Computed properties of WIn6 (Fm-3m)

This crystal was modelled from WZn6 (Fm-3m; itself a constructed crystal) by replacing Zn by In.

r2SCAN: meta-GGA DFT (our DFT code), gave the structure
HSE06: hybrid DFT (our DFT code), relaxed for itself
PBEsol: plane-wave DFT (our DFT code), relaxed for itself
MACE-MPA-0: machine-learned potential, relaxed for itself

Computing times, on virtual CPUs of a shared AMD EPYC server
Method | k-points | One run
r2SCAN (our DFT code) | 9×9×9 | 28 s on 1 CPU
r2SCAN (GPAW) | 9×9×9 | not given
PBEsol (our DFT code) | 9×9×9 | 27 s on 1 CPU
r2SCAN (our DFT code, second run) | 9×9×9 | 22 s on 1 CPU
HSE12s (our DFT code) | 7×7×7 | 27 s on 8 CPUs
HSE06 (our DFT code) | 7×7×7 | 25 s on 8 CPUs
MACE-MPA-0 | n/a | under 1 s on 1 CPU
One run is the wall time to compute the 7-atom cell from scratch, at fixed geometry with those k-points, plus any analysis of its bands, orbitals and charges, which differs between methods.

A machine-learned potential finds that this structure, once disturbed, distorts and gains at least 124 meV per atom. HSE06 tends to make a metal's bands too wide and its moments too large, so a GGA is often nearer to measurement. The density of states is a broadened average over interpolated bands, and can be 20% or more from the value at the Fermi level itself.

The crystal is cubic (Fm-3m). Its primitive cell in extended XYZ format, in Å:
7
Lattice="0 4.3454 4.3454 4.3454 0 4.3454 4.3454 4.3454 0" pbc="T T T"
In 0 2.173 2.173
In 2.173 4.345 2.173
In 4.345 2.173 2.173
In 2.173 0 2.173
In 2.173 2.173 4.345
In 2.173 2.173 0
W 0 0 0

Property | Method and value
Formation energy (eV/atom) | r2SCAN gives 0.421, HSE06 gives 0.485, PBEsol gives 0.425, MACE-MPA-0 gives 0.366
Volume per atom (Å³) | r2SCAN gives 23.44, HSE06 gives 23.33, PBEsol gives 23.02, MACE-MPA-0 gives 24.06
Bulk modulus (GPa) | MACE-MPA-0 gives 65
Density of states at E_F (states/eV per atom) | r2SCAN gives 0.98, HSE06 gives 0.88, PBEsol gives 0.98
Highest phonon at Γ (cm⁻¹) | HSE06 gives 168, PBEsol gives 172, MACE-MPA-0 gives 169

It has no band gap in r2SCAN. It has none in HSE12s or HSE06 either.

At 0 K, PBEsol finds a vibration that is very soft or unstable. In r2SCAN it is unstable against its elements.